Relaxed structures from a DFT study of the etch step *Ga + *OH + HF(g) + NH3(g) → *Ga-F + H2O(g) + NH3(g) (HF turning OH into H2O, with NH3 as the proton's relay, with its F going to Ga) on amorphous InGaZnO4 with 6.9 OH per nm²

They can include metastable forms and reference structures, such as a clean host or a free molecule. Learned potentials proposed many of the starting structures, and made any amorphous part.

A slab (FGa12H18In12NO55Zn12), relaxed in r2SCAN+rVV10 with the first 49 atoms held:
111
Lattice="10.829 0 0 0.3179 10.7511 0 0 0 27.5" pbc="T T F"
H 6.159 1.301 6.038
H 9.985 6.903 6
O 6.706 1.677 6.732
H 1.831 8.44 6.737
O 10.09 6.826 6.95
O 8.868 9.608 7.05
H 6.772 5.285 7.134
O 2.513 8.651 7.381
H 3.297 10.146 7.561
Zn 3.717 7.121 7.902
Zn 6.086 3.032 8.03
O 6.423 4.947 7.963
O 2.601 5.678 8.016
In 7.698 0.346 8.124
Zn 0.766 6.134 8.088
Ga 9.493 8.29 8.071
O 3.888 10.652 8.162
O 5.386 7.717 8.442
O 4.489 2.702 9.114
O 0.259 7.92 9.051
O 1.716 3.176 9.243
Zn 1.709 9.127 9.236
Ga 4.83 9.322 9.173
O 7.258 2.042 9.269
In 2.622 1.39 9.402
H 9.552 5.044 9.396
O 10.501 5.272 9.447
O 6.345 10.305 9.376
O 8.415 7.617 9.45
In 3.377 4.463 9.578
In 6.727 6.307 9.645
O 9.246 10.389 9.787
O 0.994 0.127 9.881
O 3.435 8.629 10.243
In 5.629 1.426 10.6
O 8.09 4.944 10.619
O 4.987 5.459 10.582
Ga 10.218 0.599 10.681
O 9.913 2.411 10.734
Zn 8.079 2.971 10.749
In 10.23 7.105 10.838
In 7.68 9.351 10.783
In 0.573 3.853 10.89
O 3.678 0.929 11.12
O 2.184 5.177 11.183
Zn 4.381 7.154 11.381
O 6.287 7.765 11.385
O 6.467 2.804 11.964
Zn 2.419 8.977 11.968
O 0.566 8.5 11.882
O 6.591 0.08 11.967
O 1.536 2.357 12.114
O 10.404 5.539 12.213
Zn 5.684 4.584 12.279
Ga 8.681 4.989 12.435
O 8.769 8.318 12.447
O 9.96 0.333 12.521
Ga 2.884 1.186 12.862
O 3.296 7.32 12.899
Ga 7.114 7.558 13.086
Ga 10.288 9.327 13.097
O 8.896 3.295 13.171
O 7.185 5.725 13.215
In 2.297 5.442 13.275
O 3.04 10.111 13.32
In 10.745 2.165 13.432
In 6.526 1.241 13.601
O 4.265 4.625 13.645
O 4.442 1.653 13.888
O 5.997 8.518 14.158
Zn 4.091 8.616 14.151
O 1.621 1.332 14.452
O 0.96 4.075 14.519
Ga 4.717 3.257 14.737
O 10.805 9.602 14.84
O 1.359 6.591 14.852
Ga 8.405 3.367 14.972
O 7.372 0.056 15.116
O 6.594 2.926 15.052
Zn 1.883 10.291 15.206
H 1.875 7.29 15.307
O 9.721 2.109 15.422
O 9.124 4.951 15.486
O 8.329 7.966 15.531
Ga 6.943 9.187 15.609
Zn 9.206 0.3 15.738
Ga 0.201 5.379 15.738
O 2.945 8.716 15.751
In 1.47 2.571 16.079
O 3.62 3.203 16.271
Zn 10.222 8.469 16.333
Ga 8.449 6.378 16.471
H 3.503 8.842 16.532
H 6.388 1.947 16.795
H 3.615 4.038 16.755
O 10.265 6.676 16.937
O 1.414 0.705 17.024
O 5.767 9.055 16.981
O 0.97 4.304 17.171
O 9.984 10.111 17.371
H 0.623 0.449 17.524
O 7.037 5.884 17.453
H 6.455 6.645 17.582
H 5.116 1.498 17.722
N 6.113 1.689 17.749
H 6.193 9.433 17.766
H 0.518 4.367 18.017
H 9.22 10.135 17.978
H 6.745 0.663 18.166
H 6.254 2.506 18.335
F 7.578 10.456 18.516

A slab (FGa12H18In12NO55Zn12), relaxed in r2SCAN+rVV10 with the first 49 atoms held:
111
Lattice="10.829 0 0 0.3179 10.7511 0 0 0 27.5" pbc="T T F"
H 6.159 1.301 6.038
H 9.985 6.903 6
O 6.706 1.677 6.732
H 1.831 8.44 6.737
O 10.09 6.826 6.95
O 8.868 9.608 7.05
H 6.772 5.285 7.134
O 2.513 8.651 7.381
H 3.297 10.146 7.561
Zn 3.717 7.121 7.902
Zn 6.086 3.032 8.03
O 6.423 4.947 7.963
O 2.601 5.678 8.016
In 7.698 0.346 8.124
Zn 0.766 6.134 8.088
Ga 9.493 8.29 8.071
O 3.888 10.652 8.162
O 5.386 7.717 8.442
O 4.489 2.702 9.114
O 0.259 7.92 9.051
O 1.716 3.176 9.243
Zn 1.709 9.127 9.236
Ga 4.83 9.322 9.173
O 7.258 2.042 9.269
In 2.622 1.39 9.402
H 9.552 5.044 9.396
O 10.501 5.272 9.447
O 6.345 10.305 9.376
O 8.415 7.617 9.45
In 3.377 4.463 9.578
In 6.727 6.307 9.645
O 9.246 10.389 9.787
O 0.994 0.127 9.881
O 3.435 8.629 10.243
In 5.629 1.426 10.6
O 8.09 4.944 10.619
O 4.987 5.459 10.582
Ga 10.218 0.599 10.681
O 9.913 2.411 10.734
Zn 8.079 2.971 10.749
In 10.23 7.105 10.838
In 7.68 9.351 10.783
In 0.573 3.853 10.89
O 3.678 0.929 11.12
O 2.184 5.177 11.183
Zn 4.381 7.154 11.381
O 6.287 7.765 11.385
O 6.467 2.804 11.964
Zn 2.419 8.977 11.968
O 0.563 8.503 11.881
O 6.586 0.077 11.967
O 1.534 2.359 12.12
O 10.409 5.544 12.214
Zn 5.683 4.58 12.28
Ga 8.684 4.997 12.428
O 9.964 0.337 12.525
O 8.765 8.318 12.454
Ga 2.882 1.186 12.861
O 3.295 7.322 12.899
Ga 7.107 7.555 13.085
Ga 10.285 9.329 13.096
O 8.91 3.305 13.159
O 7.188 5.723 13.216
In 2.3 5.441 13.275
O 3.039 10.111 13.32
In 10.75 2.17 13.448
In 6.514 1.233 13.607
O 4.264 4.627 13.645
O 4.435 1.659 13.881
O 5.993 8.493 14.176
Zn 4.087 8.618 14.155
O 1.623 1.33 14.459
O 0.965 4.066 14.529
Ga 4.721 3.258 14.738
O 1.35 6.59 14.846
O 10.797 9.598 14.844
Ga 8.397 3.381 14.946
O 6.592 2.938 15.029
O 7.376 0.031 15.093
Zn 1.88 10.291 15.216
H 1.868 7.286 15.303
O 9.688 2.109 15.426
O 9.127 4.949 15.498
O 8.316 7.955 15.584
Ga 6.932 9.183 15.624
Zn 9.201 0.287 15.707
Ga 0.207 5.371 15.744
O 2.938 8.715 15.753
In 1.52 2.57 16.09
O 3.637 3.216 16.272
Zn 10.216 8.461 16.333
Ga 8.463 6.363 16.507
H 3.498 8.847 16.533
H 3.651 4.037 16.777
O 1.387 0.701 17.021
H 6.873 2.32 16.968
O 10.282 6.672 16.95
O 5.759 9.087 16.994
O 0.978 4.297 17.172
O 9.95 10.111 17.37
H 0.595 0.458 17.524
O 7.102 5.815 17.538
H 8.327 2.42 17.721
H 6.521 6.562 17.727
H 6.089 9.621 17.731
N 7.342 2.215 17.872
H 0.584 4.396 18.043
H 9.199 10.118 17.987
H 7.228 0.904 18.314
H 6.979 2.937 18.486
F 7.523 10.627 18.584

A slab (FGa12H18In12NO55Zn12), relaxed in r2SCAN+rVV10 with the first 49 atoms held:
111
Lattice="10.829 0 0 0.3179 10.7511 0 0 0 27.5" pbc="T T F"
H 6.159 1.301 6.038
H 9.985 6.903 6
O 6.706 1.677 6.732
H 1.831 8.44 6.737
O 10.09 6.826 6.95
O 8.868 9.608 7.05
H 6.772 5.285 7.134
O 2.513 8.651 7.381
H 3.297 10.146 7.561
Zn 3.717 7.121 7.902
Zn 6.086 3.032 8.03
O 6.423 4.947 7.963
O 2.601 5.678 8.016
In 7.698 0.346 8.124
Zn 0.766 6.134 8.088
Ga 9.493 8.29 8.071
O 3.888 10.652 8.162
O 5.386 7.717 8.442
O 4.489 2.702 9.114
O 0.259 7.92 9.051
O 1.716 3.176 9.243
Zn 1.709 9.127 9.236
Ga 4.83 9.322 9.173
O 7.258 2.042 9.269
In 2.622 1.39 9.402
H 9.552 5.044 9.396
O 10.501 5.272 9.447
O 6.345 10.305 9.376
O 8.415 7.617 9.45
In 3.377 4.463 9.578
In 6.727 6.307 9.645
O 9.246 10.389 9.787
O 0.994 0.127 9.881
O 3.435 8.629 10.243
In 5.629 1.426 10.6
O 8.09 4.944 10.619
O 4.987 5.459 10.582
Ga 10.218 0.599 10.681
O 9.913 2.411 10.734
Zn 8.079 2.971 10.749
In 10.23 7.105 10.838
In 7.68 9.351 10.783
In 0.573 3.853 10.89
O 3.678 0.929 11.12
O 2.184 5.177 11.183
Zn 4.381 7.154 11.381
O 6.287 7.765 11.385
O 6.467 2.804 11.964
Zn 2.419 8.977 11.968
O 0.569 8.504 11.878
O 6.587 0.077 11.97
O 1.543 2.35 12.106
O 10.397 5.54 12.213
Zn 5.672 4.578 12.291
Ga 8.677 4.975 12.437
O 8.772 8.325 12.424
O 9.965 0.35 12.521
Ga 2.897 1.192 12.862
O 3.29 7.311 12.903
Ga 7.132 7.546 13.091
Ga 10.277 9.344 13.066
O 8.905 3.296 13.197
O 7.183 5.716 13.218
In 2.292 5.422 13.284
O 3.046 10.105 13.328
In 10.765 2.188 13.443
In 6.542 1.264 13.592
O 4.259 4.606 13.66
O 4.453 1.645 13.88
Zn 4.094 8.604 14.142
O 5.996 8.496 14.181
O 1.646 1.343 14.455
O 0.953 4.06 14.496
Ga 4.73 3.237 14.759
O 10.819 9.618 14.808
O 1.348 6.555 14.89
O 7.445 0.038 15.049
O 6.599 2.935 15.019
Ga 8.404 3.329 15.003
Zn 1.896 10.292 15.171
H 1.881 7.252 15.33
O 8.369 7.873 15.325
O 9.746 2.095 15.427
Ga 7.06 9.175 15.531
O 9.114 4.904 15.567
Zn 9.246 0.305 15.745
O 2.916 8.679 15.734
Ga 0.221 5.303 15.79
In 1.506 2.55 16.103
Zn 10.293 8.389 16.168
O 3.632 3.17 16.276
Ga 8.466 6.39 16.424
H 3.365 8.758 16.582
H 3.698 3.931 16.863
O 10.279 6.681 16.944
O 1.421 0.638 16.987
O 6.233 9.012 17.144
O 0.936 4.219 17.199
O 9.894 9.965 17.325
H 0.694 0.421 17.584
H 6.055 9.852 17.575
O 7.186 6.258 17.681
H 6.693 7.095 17.7
H 0.31 4.023 17.955
H 9.196 9.892 17.982
H 9.948 6.437 18.977
F 10.145 3.641 19.069
H 8.399 5.998 19.25
H 9.749 4.645 19.37
N 9.359 5.865 19.585
H 9.442 6.17 20.545

A slab (FGa12H13In12O54Zn12), relaxed in r2SCAN+rVV10 with the first 49 atoms held:
104
Lattice="10.829 0 0 0.3179 10.7511 0 0 0 27.5" pbc="T T F"
H 6.159 1.301 6.038
H 9.985 6.903 6
O 6.706 1.677 6.732
H 1.831 8.44 6.737
O 10.09 6.826 6.95
O 8.868 9.608 7.05
H 6.772 5.285 7.134
O 2.513 8.651 7.381
H 3.297 10.146 7.561
Zn 3.717 7.121 7.902
Zn 6.086 3.032 8.03
O 6.423 4.947 7.963
O 2.601 5.678 8.016
In 7.698 0.346 8.124
Zn 0.766 6.134 8.088
Ga 9.493 8.29 8.071
O 3.888 10.652 8.162
O 5.386 7.717 8.442
O 4.489 2.702 9.114
O 0.259 7.92 9.051
O 1.716 3.176 9.243
Zn 1.709 9.127 9.236
Ga 4.83 9.322 9.173
O 7.258 2.042 9.269
In 2.622 1.39 9.402
H 9.552 5.044 9.396
O 10.501 5.272 9.447
O 6.345 10.305 9.376
O 8.415 7.617 9.45
In 3.377 4.463 9.578
In 6.727 6.307 9.645
O 9.246 10.389 9.787
O 0.994 0.127 9.881
O 3.435 8.629 10.243
In 5.629 1.426 10.6
O 8.09 4.944 10.619
O 4.987 5.459 10.582
Ga 10.218 0.599 10.681
O 9.913 2.411 10.734
Zn 8.079 2.971 10.749
In 10.23 7.105 10.838
In 7.68 9.351 10.783
In 0.573 3.853 10.89
O 3.678 0.929 11.12
O 2.184 5.177 11.183
Zn 4.381 7.154 11.381
O 6.287 7.765 11.385
O 6.467 2.804 11.964
Zn 2.419 8.977 11.968
O 0.556 8.51 11.888
O 6.583 0.075 11.97
O 1.54 2.358 12.116
O 10.401 5.539 12.209
Zn 5.675 4.574 12.289
Ga 8.682 4.978 12.436
O 9.964 0.341 12.526
O 8.756 8.315 12.482
Ga 2.895 1.187 12.866
O 3.306 7.322 12.903
Ga 7.092 7.535 13.063
Ga 10.276 9.339 13.103
O 8.906 3.296 13.192
O 7.184 5.712 13.212
In 2.316 5.433 13.276
O 3.055 10.106 13.32
In 10.753 2.179 13.443
In 6.551 1.265 13.596
O 4.269 4.611 13.659
O 4.455 1.651 13.88
O 6.014 8.426 14.217
Zn 4.101 8.617 14.168
O 1.62 1.323 14.451
O 0.978 4.069 14.515
Ga 4.739 3.242 14.76
O 1.342 6.6 14.82
O 10.773 9.598 14.861
O 7.448 0.011 15.025
O 6.61 2.95 15.014
Ga 8.409 3.386 15.001
Zn 1.883 10.285 15.203
H 1.865 7.288 15.286
O 9.736 2.135 15.448
O 9.13 4.999 15.472
Ga 6.9 9.246 15.626
Zn 9.219 0.325 15.73
Ga 0.225 5.374 15.726
O 2.906 8.691 15.741
O 8.231 8.017 15.926
In 1.502 2.563 16.085
O 3.627 3.173 16.269
Zn 10.223 8.476 16.361
H 3.468 8.851 16.514
Ga 8.524 6.347 16.603
O 5.571 9.539 16.824
H 3.708 3.927 16.864
O 1.428 0.689 17.014
O 10.337 6.682 16.962
H 5.52 10.459 17.097
O 0.965 4.291 17.163
O 10.015 10.149 17.4
H 0.648 0.445 17.533
F 7.332 5.658 17.691
H 0.522 4.363 18.013
H 9.365 10.107 18.107
